Relaxed structures from a DFT study of BH3 adsorbed on bare RuAl(110)

They can include metastable forms and reference structures, such as a clean host or a free molecule. Learned potentials proposed many of the starting structures, and made any amorphous part.

A slab (Al32BH3Ru32), relaxed in r2SCAN+rVV10 with the first 32 atoms held:
68
Lattice="11.9071 0 0 -5.9535 8.4196 0 0 0 23" pbc="T T F"
Al 1.488 0 5
Al 4.465 0 5
Al 7.442 0 5
Al 10.419 0 5
Ru 0 2.105 5
Ru 2.977 2.105 5
Ru 5.954 2.105 5
Ru 8.93 2.105 5
Al -1.488 4.21 5
Al 1.488 4.21 5
Al 4.465 4.21 5
Al 7.442 4.21 5
Ru -2.977 6.315 5
Ru 0 6.315 5
Ru 2.977 6.315 5
Ru 5.954 6.315 5
Ru 0 0 7.105
Ru 2.977 0 7.105
Ru 5.954 0 7.105
Ru 8.93 0 7.105
Al -1.488 2.105 7.105
Al 1.488 2.105 7.105
Al 4.465 2.105 7.105
Al 7.442 2.105 7.105
Ru -2.977 4.21 7.105
Ru 0 4.21 7.105
Ru 2.977 4.21 7.105
Ru 5.954 4.21 7.105
Al -4.465 6.315 7.105
Al -1.488 6.315 7.105
Al 1.488 6.315 7.105
Al 4.465 6.315 7.105
Al 4.465 0.002 9.198
Al 10.419 -0.001 9.216
Ru 0.001 2.1 9.196
Ru 2.975 2.103 9.198
Ru 5.955 2.104 9.199
Ru 8.93 2.1 9.195
Al -1.488 4.212 9.181
Al 1.488 4.21 9.184
Al 4.465 4.205 9.187
Al 7.444 4.21 9.182
Ru -2.976 6.316 9.19
Ru -0.002 6.315 9.19
Ru 2.974 6.322 9.2
Ru 5.957 6.322 9.2
Al -4.455 8.416 9.182
Al 1.477 8.416 9.185
Ru 2.963 0.012 11.283
Ru 5.963 0.009 11.286
Al -1.486 2.131 11.259
Al 1.453 2.096 11.315
Al 4.464 2.093 11.306
Al 7.478 2.088 11.315
Ru -2.975 4.227 11.273
Ru -0.005 4.231 11.273
Ru 2.961 4.183 11.276
Ru 5.972 4.179 11.272
Al -4.469 6.326 11.295
Al -1.492 6.348 11.286
Al 1.492 6.328 11.293
Al 4.468 6.255 11.268
Ru 3.006 8.402 11.39
Ru 5.928 8.401 11.39
B 4.469 8.013 12.924
H 9.191 0.276 13.055
H 11.655 0.276 13.054
H 4.467 7.396 13.957

A slab (Al32BH3Ru32), relaxed in rev-vdW-DF2 with the first 32 atoms held:
68
Lattice="11.9714 0 0 -5.9857 8.465 0 0 0 23.1242" pbc="T T F"
Al 1.496 0 5.027
Al 4.489 0 5.027
Al 7.482 0 5.027
Al 10.475 0 5.027
Ru 0 2.116 5.027
Ru 2.993 2.116 5.027
Ru 5.986 2.116 5.027
Ru 8.978 2.116 5.027
Al -1.496 4.233 5.027
Al 1.496 4.233 5.027
Al 4.489 4.233 5.027
Al 7.482 4.233 5.027
Ru -2.993 6.349 5.027
Ru 0 6.349 5.027
Ru 2.993 6.349 5.027
Ru 5.986 6.349 5.027
Ru 0 0 7.143
Ru 2.993 0 7.143
Ru 5.986 0 7.143
Ru 8.978 0 7.143
Al -1.496 2.116 7.143
Al 1.496 2.116 7.143
Al 4.489 2.116 7.143
Al 7.482 2.116 7.143
Ru -2.993 4.233 7.143
Ru 0 4.233 7.143
Ru 2.993 4.233 7.143
Ru 5.986 4.233 7.143
Al -4.489 6.349 7.143
Al -1.496 6.349 7.143
Al 1.496 6.349 7.143
Al 4.489 6.349 7.143
Al 1.495 0.002 9.224
Al 7.485 0.002 9.223
Al 10.475 0.003 9.224
Ru -0.002 2.12 9.241
Ru 2.99 2.127 9.248
Ru 5.99 2.128 9.248
Ru 8.979 2.12 9.241
Al -1.497 4.235 9.239
Al 1.491 4.23 9.232
Al 7.487 4.231 9.231
Ru -2.993 6.348 9.246
Ru 0.001 6.348 9.246
Ru 2.991 6.342 9.242
Ru 5.988 6.342 9.242
Al -1.497 8.464 9.228
Al 4.49 4.234 9.266
Ru -0.001 0.019 11.315
Ru 8.977 0.015 11.314
Al 4.493 2.037 11.337
Ru 0.009 4.24 11.326
Ru 8.967 4.244 11.325
Al 4.49 6.381 11.331
Ru -3.012 8.43 11.315
Ru 0.022 8.427 11.311
Al -1.5 2.142 11.375
Al 1.502 2.125 11.378
Al 7.476 2.124 11.381
Ru 3.02 4.214 11.435
Ru 5.961 4.214 11.435
Al -1.497 6.335 11.39
Al 1.535 6.329 11.396
Al 7.444 6.336 11.395
B 4.493 3.727 12.981
H 3.32 4.42 13.151
H 5.666 4.418 13.152
H 4.489 2.954 13.912

A slab (Al32BH3Ru32), relaxed in vdW-DF2 with the first 32 atoms held:
68
Lattice="12.2309 0 0 -6.1155 8.6486 0 0 0 23.6256" pbc="T T F"
Al 1.528 0 5.136
Al 4.586 0 5.136
Al 7.644 0 5.136
Al 10.702 0 5.136
Ru 0 2.162 5.136
Ru 3.058 2.162 5.136
Ru 6.116 2.162 5.136
Ru 9.173 2.162 5.136
Al -1.529 4.324 5.136
Al 1.529 4.324 5.136
Al 4.586 4.324 5.136
Al 7.644 4.324 5.136
Ru -3.058 6.487 5.136
Ru 0 6.487 5.136
Ru 3.058 6.487 5.136
Ru 6.116 6.487 5.136
Ru 0 0 7.298
Ru 3.058 0 7.298
Ru 6.116 0 7.298
Ru 9.173 0 7.298
Al -1.528 2.162 7.298
Al 1.529 2.162 7.298
Al 4.586 2.162 7.298
Al 7.644 2.162 7.298
Ru -3.058 4.324 7.298
Ru 0 4.324 7.298
Ru 3.058 4.324 7.298
Ru 6.116 4.324 7.298
Al -4.586 6.487 7.298
Al -1.528 6.487 7.298
Al 1.529 6.487 7.298
Al 4.586 6.487 7.298
Al 1.527 0.001 9.422
Al 7.647 0.001 9.421
Al 10.702 0.001 9.424
Ru -0.001 2.165 9.438
Ru 3.058 2.174 9.445
Ru 6.117 2.175 9.445
Ru 9.173 2.167 9.438
Al -1.529 4.325 9.436
Al 1.528 4.319 9.436
Al 7.645 4.322 9.436
Ru -3.057 6.483 9.439
Ru 0 6.482 9.439
Ru 3.053 6.473 9.436
Ru 6.12 6.473 9.437
Al -1.529 8.645 9.424
Al 4.587 4.328 9.478
Ru 0.006 0.022 11.566
Ru 9.165 0.021 11.563
Al 4.59 2.08 11.573
Al -1.534 2.186 11.622
Al 1.538 2.171 11.613
Al 7.635 2.173 11.617
Ru 0.009 4.33 11.573
Ru 9.162 4.337 11.573
Al -1.527 6.468 11.629
Al 1.565 6.469 11.631
Al 4.586 6.54 11.551
Al 7.608 6.475 11.629
Ru -3.072 8.609 11.561
Ru 0.017 8.609 11.558
Ru 3.083 4.313 11.696
Ru 6.093 4.315 11.695
B 4.589 3.694 13.309
H 3.504 4.372 13.504
H 5.676 4.367 13.505
H 4.585 2.75 14.045

A slab (Al32BH3Ru32), relaxed in RPBE with the first 32 atoms held:
68
Lattice="12.0857 0 0 -6.0428 8.5458 0 0 0 23.345" pbc="T T F"
Al 1.51 0 5.075
Al 4.532 0 5.075
Al 7.554 0 5.075
Al 10.575 0 5.075
Ru 0 2.137 5.075
Ru 3.022 2.137 5.075
Ru 6.043 2.137 5.075
Ru 9.064 2.137 5.075
Al -1.51 4.273 5.075
Al 1.51 4.273 5.075
Al 4.532 4.273 5.075
Al 7.554 4.273 5.075
Ru -3.022 6.41 5.075
Ru 0 6.41 5.075
Ru 3.022 6.41 5.075
Ru 6.043 6.41 5.075
Ru 0 0 7.212
Ru 3.022 0 7.212
Ru 6.043 0 7.212
Ru 9.064 0 7.212
Al -1.51 2.137 7.212
Al 1.51 2.137 7.212
Al 4.532 2.137 7.212
Al 7.554 2.137 7.212
Ru -3.022 4.273 7.212
Ru 0 4.273 7.212
Ru 3.022 4.273 7.212
Ru 6.043 4.273 7.212
Al -4.532 6.41 7.212
Al -1.51 6.41 7.212
Al 1.51 6.41 7.212
Al 4.532 6.41 7.212
Al 1.509 0.001 9.319
Al 7.556 0.001 9.318
Al 10.575 0.003 9.319
Ru -0.001 2.139 9.323
Ru 3.02 2.146 9.331
Ru 6.045 2.146 9.331
Ru 9.064 2.139 9.323
Al -1.512 4.275 9.334
Al 1.504 4.269 9.327
Al 7.559 4.27 9.325
Ru -3.023 6.408 9.329
Ru 0.002 6.408 9.33
Ru 3.02 6.403 9.325
Ru 6.045 6.403 9.325
Al -1.511 8.543 9.324
Al 4.533 4.274 9.358
Ru 0.001 0.017 11.432
Ru 9.062 0.014 11.431
Al 4.535 2.067 11.435
Ru 0.007 4.278 11.444
Ru 9.054 4.281 11.443
Al 4.533 6.438 11.421
Ru -3.04 8.512 11.432
Ru 0.021 8.509 11.429
Al 1.516 2.149 11.461
Al 7.548 2.148 11.463
Al -1.514 2.16 11.456
Al -1.512 6.395 11.472
Al 1.548 6.385 11.48
Al 7.516 6.391 11.48
Ru 3.056 4.252 11.556
Ru 6.011 4.251 11.556
B 4.535 3.795 13.11
H 3.346 4.492 13.26
H 5.725 4.49 13.261
H 4.532 3.091 14.096
